Relaxed structures: F-43m TiNiSn(110) on F-43m CdS(110)

1 cell of TiNiSn(110) on 1 of CdS(110), with [1-10] along [1-10]; the film is strained by −0.5% and −0.5% in the plane and +0.5% along its normal. The learned potential PET-MAD placed the film on the substrate, for up to three pairs of terminations. DFT then relaxed up to 6 Å on each side of the interface, with the rest of the substrate held and the rest of the film rigid, and the same atoms of each slab alone.

The interface (11 Cd, 11 Ni, 11 S, 11 Sn and 11 Ti atoms), relaxed in r2SCAN+rVV10:
55
Lattice="4.1451 0 0 0 5.862 0 0 0 57.6" pbc="T T F"
S 2.08 1.59 6.895
Cd 0.007 0.443 7.544
Cd 2.078 2.965 8.992
S 0.005 4.418 9.161
S 2.076 1.511 11.133
Cd 0.003 0.048 11.227
Cd 2.072 2.931 13.237
S 0 4.396 13.237
Cd 0 0 15.31
S 2.072 1.466 15.31
Cd 2.072 2.931 17.382
S 0 4.396 17.382
Cd 0 0 19.455
S 2.072 1.466 19.455
Cd 2.072 2.931 21.527
S 0 4.396 21.527
Cd 0 0.015 23.578
S 2.078 1.461 23.599
S 0.116 4.4 25.613
Cd 2.185 2.902 25.659
S 3.046 1.861 27.89
Cd 3.459 5.221 27.879
Ti 1.211 1.623 29.559
Ni 3.344 3.138 29.689
Sn 1.289 4.602 29.74
Ni 1.243 0.259 31.765
Sn 3.309 1.712 31.755
Ti 3.333 4.633 31.778
Ni 3.322 3.181 33.84
Ti 1.246 1.722 33.852
Sn 1.252 4.66 33.855
Ni 1.25 0.255 35.94
Sn 3.321 1.727 35.94
Ti 3.321 4.653 35.94
Ti 1.248 1.722 38.033
Ni 3.322 3.186 38.033
Sn 1.249 4.658 38.033
Ni 1.25 0.255 40.126
Sn 3.321 1.727 40.126
Ti 3.321 4.653 40.126
Ti 1.248 1.722 42.219
Ni 3.322 3.186 42.219
Sn 1.249 4.658 42.219
Ni 1.25 0.255 44.312
Sn 3.321 1.727 44.312
Ti 3.321 4.653 44.312
Ti 1.249 1.72 46.383
Ni 3.323 3.186 46.385
Sn 1.249 4.657 46.404
Sn 3.321 1.716 48.448
Ni 1.25 0.263 48.488
Ti 3.324 4.656 48.52
Ti 1.248 1.817 50.443
Ni 3.322 3.25 50.449
Sn 1.248 4.739 50.726

The strained slab of F-43m TiNiSn(110) alone (11 Ni, 11 Sn and 11 Ti atoms), relaxed in r2SCAN+rVV10:
33
Lattice="4.1451 0 0 0 5.862 0 0 0 34.56" pbc="T T F"
Sn 1.265 4.786 6.644
Ti 1.265 1.825 6.967
Ni 3.337 3.226 6.972
Ni 1.265 0.287 8.898
Ti 3.337 4.638 8.866
Sn 3.337 1.706 8.968
Ti 1.265 1.743 11.016
Ni 3.337 3.195 11.019
Sn 1.265 4.675 10.99
Ni 1.266 0.261 13.094
Sn 3.337 1.733 13.094
Ti 3.337 4.659 13.094
Ti 1.264 1.728 15.187
Ni 3.338 3.192 15.187
Sn 1.265 4.664 15.187
Ni 1.266 0.261 17.28
Sn 3.337 1.733 17.28
Ti 3.337 4.659 17.28
Ti 1.264 1.728 19.373
Ni 3.338 3.192 19.373
Sn 1.265 4.664 19.373
Ni 1.266 0.261 21.466
Sn 3.337 1.733 21.466
Ti 3.337 4.659 21.466
Ti 1.265 1.726 23.537
Ni 3.339 3.192 23.539
Sn 1.265 4.663 23.558
Ni 1.266 0.269 25.642
Sn 3.337 1.722 25.602
Ti 3.34 4.662 25.675
Ti 1.264 1.823 27.597
Ni 3.338 3.256 27.603
Sn 1.264 4.745 27.88
